Relaxed structures: I4/mmm In(001) on Im-3m Ra(100)

5 cells of In(001) on 2 of Ra(100), with [2-10] along [01-1]; the film is strained by −0.6% and −0.6% in the plane and +1.7% along its normal. The learned potential PET-MAD placed the film on the substrate, for up to three pairs of terminations. DFT then relaxed up to 6 Å on each side of the interface, with the rest of the substrate held and the rest of the film rigid, and the same atoms of each slab alone.

The interface (In25Ra10), relaxed in r2SCAN+rVV10:
35
Lattice="5.1969 5.1969 0 -5.1969 5.1969 0 0 0 35.84" pbc="T T F"
Ra 0.006 0.021 6.504
Ra 0.006 5.217 6.504
Ra -2.6 2.612 9.442
Ra 2.596 2.612 9.442
Ra 0 0 12.146
Ra 0 5.197 12.146
Ra 2.591 2.599 14.675
Ra 2.596 7.795 14.721
Ra -0.017 5.208 17.536
Ra 5.185 5.19 17.538
In 2.559 2.598 18.443
In 2.588 7.796 18.587
In 0.073 2.614 20.326
In 2.609 5.096 20.314
In -2.618 5.318 20.323
In -0.15 7.782 20.299
In 2.529 7.822 21.98
In -0.009 0.009 22.248
In 0.018 5.201 22.246
In 2.594 2.603 22.565
In 0.545 1.557 24.9
In -2.573 2.596 24.9
In 1.584 4.675 24.9
In -1.534 5.715 24.9
In -0.495 8.833 24.9
In -0.497 3.628 27.264
In -3.615 4.667 27.264
In 3.661 5.707 27.264
In 0.543 6.746 27.264
In -2.575 7.786 27.264
In 0.543 1.552 29.643
In -2.575 2.591 29.643
In 1.582 4.67 29.643
In -1.536 5.709 29.643
In -0.496 8.827 29.643

The strained slab of I4/mmm In(001) alone (In25), relaxed in r2SCAN+rVV10:
25
Lattice="5.1969 5.1969 0 -5.1969 5.1969 0 0 0 23.04" pbc="T T F"
In 0.573 1.643 6.402
In -2.546 2.682 6.402
In 1.612 4.761 6.402
In -1.506 5.8 6.402
In -0.467 8.918 6.402
In 2.652 2.682 8.907
In -0.466 3.721 8.907
In -3.585 4.761 8.907
In 3.691 5.8 8.907
In 0.573 6.839 8.907
In 0.577 1.644 11.52
In -2.541 2.684 11.52
In 1.616 4.762 11.52
In -1.502 5.802 11.52
In -0.462 8.92 11.52
In 2.654 2.676 13.883
In -0.465 3.715 13.883
In -3.583 4.754 13.883
In 3.693 5.794 13.883
In 0.575 6.833 13.883
In 0.575 1.639 16.263
In -2.543 2.678 16.263
In 1.614 4.757 16.263
In -1.504 5.796 16.263
In -0.464 8.914 16.263
